Relaxed structures: Immm Na2PtO2(001) on F-43m ZnS(110)

3 cells of Na2PtO2(001) on 2 of ZnS(110), with [110] along [001]; the film is strained by −1.1% and −3.4% in the plane and +1.8% along its normal. The learned potential PET-MAD placed the film on the substrate, for up to three pairs of terminations. DFT then relaxed up to 6 Å on each side of the interface, with the rest of the substrate held and the rest of the film rigid, and the same atoms of each slab alone.

The interface (24 Na, 24 O, 12 Pt, 20 S and 20 Zn atoms), relaxed in r2SCAN+rVV10:
100
Lattice="0 5.3705 0 -7.595 0 0 0 0 50.4" pbc="T T F"
S -3.799 4.121 6.567
S -0.002 4.121 6.567
Zn -5.699 3.067 7.132
Zn -1.902 3.067 7.132
Zn -7.593 5.366 8.507
Zn -3.796 5.366 8.507
S -5.695 1.343 8.609
S -1.898 1.343 8.609
Zn -5.695 2.696 10.515
Zn -1.898 2.696 10.515
S -7.594 4.047 10.466
S -3.796 4.047 10.466
Zn -3.798 0 12.385
Zn 0 0 12.385
S -5.696 1.343 12.385
S -1.899 1.343 12.385
Zn -5.696 2.685 14.284
Zn -1.899 2.685 14.284
S -3.798 4.028 14.284
S 0 4.028 14.284
Zn -3.798 0 16.183
Zn 0 0 16.183
S -5.696 1.343 16.183
S -1.899 1.343 16.183
Zn -5.696 2.685 18.082
Zn -1.899 2.685 18.082
S -3.798 4.028 18.082
S 0 4.028 18.082
Zn -7.59 0.031 19.954
S -5.691 1.372 20.008
S -1.914 1.351 19.988
Zn -3.813 5.363 19.989
S -0.009 4.011 21.833
Zn -1.918 2.694 21.916
S -3.812 4.057 21.94
Zn -5.704 2.671 21.989
Zn -0.043 0.257 23.405
Zn -3.79 0.404 23.504
S -5.759 1.395 23.922
S -1.868 1.492 23.874
Na -0.089 1.529 26.348
Na -2.576 3.235 26.257
Na -5.2 5.093 26.441
O -1.165 4.945 26.545
O -3.732 1.366 26.551
O -6.265 3.193 26.587
Pt -2.464 0.476 27.867
Pt -5.003 2.267 27.883
Pt -7.531 4.065 27.904
O -3.732 1.35 29.213
O -6.258 3.159 29.24
O -1.221 4.957 29.233
Na -7.53 1.365 29.614
Na -2.468 3.149 29.599
Na -4.997 4.943 29.632
Na -2.47 0.469 30.982
Na -4.998 2.256 30.982
Na -7.54 4.053 30.982
O -1.203 2.259 31.349
O -6.266 0.469 31.35
O -3.734 4.047 31.35
Pt -7.534 1.361 32.68
Pt -2.47 3.152 32.68
Pt -5.002 4.942 32.68
O -6.268 0.463 34.017
O -1.205 2.254 34.017
O -3.737 4.044 34.017
Na -2.474 0.466 34.364
Na -5.005 2.256 34.364
Na -7.537 4.046 34.364
Na -7.537 1.361 35.753
Na -2.473 3.151 35.753
Na -5.005 4.941 35.753
O -3.737 1.358 36.101
O -6.268 3.148 36.101
O -1.205 4.939 36.101
Pt -2.47 0.466 37.439
Pt -5.002 2.256 37.439
Pt -7.534 4.047 37.439
O -3.737 1.359 38.776
O -6.268 3.149 38.776
O -1.205 4.939 38.776
Na -7.532 1.358 39.146
Na -2.469 3.149 39.146
Na -5.001 4.939 39.146
Na -2.475 0.467 40.51
Na -5.007 2.257 40.51
Na -7.539 4.047 40.51
O -6.266 0.461 40.906
O -1.202 2.251 40.906
O -3.734 4.041 40.906
Pt -7.529 1.362 42.25
Pt -2.465 3.152 42.25
Pt -4.997 4.942 42.25
O -6.254 0.475 43.566
O -1.191 2.265 43.566
O -3.723 4.055 43.566
Na -2.47 0.486 43.778
Na -5.002 2.276 43.778
Na -7.533 4.066 43.778

The strained slab of Immm Na2PtO2(001) alone (24 Na, 24 O and 12 Pt atoms), relaxed in r2SCAN+rVV10:
60
Lattice="0 5.3705 0 -7.595 0 0 0 0 30.72" pbc="T T F"
Na -7.566 1.398 6.676
Na -2.503 3.188 6.67
Na -5.035 4.979 6.674
O -3.735 1.375 6.857
O -6.267 3.165 6.857
O -1.204 4.956 6.857
Pt -2.476 0.474 8.182
Pt -5.007 2.264 8.182
Pt -7.539 4.054 8.182
O -3.747 1.361 9.525
O -6.279 3.151 9.526
O -1.215 4.941 9.526
Na -7.543 1.36 9.919
Na -2.48 3.151 9.917
Na -5.013 4.941 9.918
Na -2.481 0.464 11.275
Na -5.011 2.254 11.276
Na -7.544 4.045 11.277
O -1.215 2.254 11.65
O -3.747 4.045 11.65
O -6.278 0.464 11.65
Pt -7.547 1.356 12.98
Pt -2.484 3.146 12.98
Pt -5.015 4.936 12.98
O -6.282 0.458 14.318
O -1.218 2.248 14.318
O -3.75 4.038 14.318
Na -2.487 0.46 14.665
Na -5.019 2.251 14.665
Na -7.55 4.041 14.665
Na -7.55 1.355 16.054
Na -2.487 3.145 16.054
Na -5.018 4.935 16.054
O -3.75 1.353 16.401
O -6.282 3.143 16.401
O -1.218 4.933 16.401
Pt -2.484 0.461 17.74
Pt -5.015 2.251 17.74
Pt -7.547 4.041 17.74
O -3.75 1.353 19.076
O -6.282 3.143 19.076
O -1.218 4.933 19.076
Na -7.546 1.353 19.446
Na -2.483 3.143 19.446
Na -5.014 4.933 19.446
Na -2.489 0.461 20.811
Na -5.02 2.251 20.811
Na -7.552 4.042 20.811
O -6.279 0.455 21.207
O -1.216 2.245 21.207
O -3.747 4.035 21.207
Pt -7.542 1.356 22.55
Pt -2.479 3.147 22.55
Pt -5.011 4.937 22.55
O -6.268 0.469 23.867
O -1.204 2.259 23.867
O -3.736 4.049 23.867
Na -2.483 0.48 24.078
Na -5.015 2.27 24.078
Na -7.547 4.06 24.078
